Orthorhombic V3Pt5 from first principles

This crystal was modelled from V3Ir5 (Amm2; itself a constructed crystal) by replacing Ir by Pt.

Method
r2SCAN: meta-GGA DFT, gave the structure
HSE06: hybrid DFT, relaxed for itself
PET-OMat-S: machine-learned potential, relaxed for itself

Computing times, on virtual CPUs of a shared AMD EPYC server
Method | k-points | One run
r2SCAN | 9×9×9 | 1.9 min on 1 CPU
r2SCAN+D3(BJ) | 9×9×9 | 94 s on 1 CPU
HSE06 | 7×7×7 | 60 s on 8 CPUs
PET-OMat-S | n/a | under 1 s on 1 CPU
PBEsol+DMFT (w2dynamics) | 8×8×8 | not given
One run is the wall time to compute the 8-atom cell from scratch, at fixed geometry with those k-points, plus any analysis of its bands, orbitals and charges, which differs between methods. DMFT's k-points and times are for primitive cells, which can have fewer atoms, and one run covers its bands and all the iterations of its loop.

HSE06 tends to make a metal's bands too wide and its moments too large, so a GGA is often nearer to measurement. The density of states is a broadened average over interpolated bands, and can be 20% or more from the value at the Fermi level itself.

Structure
The crystal is orthorhombic (Amm2). Its primitive cell in extended XYZ format, in Å:
8
Lattice="4.4179 0 0 0 2.7167 4.7748 0 -2.7167 4.7748" pbc="T T T"
V 0 0 9.546
V 0 0 4.816
V 2.209 0 3.155
Pt 2.209 0 8.019
Pt 0 -1.321 2.445
Pt 0 1.321 2.445
Pt 2.209 -1.342 5.558
Pt 2.209 1.342 5.558

Properties
Property | r2SCAN | HSE06 | PET-OMat-S
Formation energy (eV/atom) | −0.524 | −0.554 | −0.495
Volume per atom (Å³) | 14.33 | 14.16 | 14.62
Bulk modulus (GPa) | n/a | n/a | 224
Density of states at E_F (states/eV per atom) | 0.94 | 0.63 | n/a

It has no band gap in r2SCAN, and the states at the Fermi level are mainly V d and Pt d. It has none in HSE06 either. Dynamical mean-field theory (PBEsol+DMFT in w2dynamics; U = 4.9 eV and J = 0.64 eV on V d) describes the paramagnet at 600 K. Such results depend on U and J. The paramagnet is a Fermi liquid. It has a mass enhancement of 1.4 and no large unscreened d moment.

Stability
At 0 K, PET-OMat-S finds no imaginary vibration in a supercell of 64 atoms.